Relaxed surfaces of GdLuO3 (Pnma)

Miller indices refer to the conventional cell with roughly a = 5.9 Å, b = 8.3 Å, c = 5.7 Å. A slab's termination, or an adsorbate's site, needn't be the most stable one. Unless it was free, the lattice is the bulk crystal's, which may come from another functional.

A (001) slab (16 Gd, 16 Lu and 48 O atoms), relaxed in r2SCAN:
80
Lattice="10.1559 0 0 3.2884 9.6088 0 0 0 25.9381" pbc="T T F"
O 8.741 5.51 7.794
O 5.551 6.447 7.859
O 8.888 8.832 7.859
O 8.529 1.697 8.091
O 2.262 4.476 8.091
O 1.272 1.751 8.414
Gd 10.009 3.736 8.447
Gd 6.45 1.164 8.611
Lu 6.779 4.843 8.591
Gd 3.44 6.271 8.611
Lu 10.008 7.151 8.591
O 5.349 3.171 8.733
O 12.053 7.963 8.733
Lu 9.965 0.265 8.762
Lu 3.152 2.654 8.762
Gd 6.88 8.114 8.859
O 3.888 0.627 9.78
O 4.778 8.521 9.78
O 8.243 3.818 9.956
O 10.503 5.434 9.956
O 6.623 6.092 10.349
O 8.877 7.703 10.349
O 6.983 0.779 10.713
O 3.631 5.642 10.713
O 9.844 0.808 10.774
O 2.677 2.944 10.774
Gd 1.914 0.853 11.321
Gd 8.63 5.665 11.361
Lu 8.481 2.371 11.498
Lu 1.64 4.74 11.498
Lu 5.065 7.156 11.524
Lu 8.375 9.521 11.524
Gd 4.747 3.803 11.776
Gd 11.65 8.736 11.776
O 9.971 3.79 12.34
O 6.472 8.686 12.284
O 6.84 3.332 12.611
O 11.418 6.604 12.611
O 4.639 1.692 12.742
O 3.527 8.155 12.742
O 5.188 5.739 13.181
O 9.676 8.946 13.181
O 8.611 0.944 13.251
O 2.948 4.156 13.251
O 1.468 1.477 13.579
O 8.253 6.194 13.571
Gd 6.604 1.504 14.125
Gd 3.068 6.235 14.125
Lu 3.337 2.312 14.389
Lu 6.752 4.755 14.369
Lu 10.1 7.148 14.369
Lu 3.361 9.588 14.389
Gd 6.91 8.072 14.525
Gd 10.345 3.267 14.552
O 8.116 3.206 15.098
O 11.124 5.356 15.098
O 5.255 3.184 15.175
O 12.072 8.056 15.175
O 3.869 0.496 15.551
O 4.907 8.497 15.551
O 6.507 6.228 15.902
O 8.785 7.857 15.902
O 9.936 1.315 16.142
O 2.168 3.021 16.142
O 7.043 0.762 17.132
Gd 1.876 0.906 17.066
Lu 8.244 2.673 17.109
Lu 11.587 5.062 17.109
O 3.628 5.579 17.132
Gd 4.725 3.566 17.275
Lu 5.063 7.241 17.3
Gd 11.882 8.681 17.275
Lu 8.295 9.551 17.3
O 9.699 4.171 17.45
Gd 8.293 6.138 17.407
O 6.805 4.111 17.78
O 10.692 6.889 17.78
O 3.892 1.621 18.044
O 3.836 8.839 18.044
O 7.03 7.905 18.084
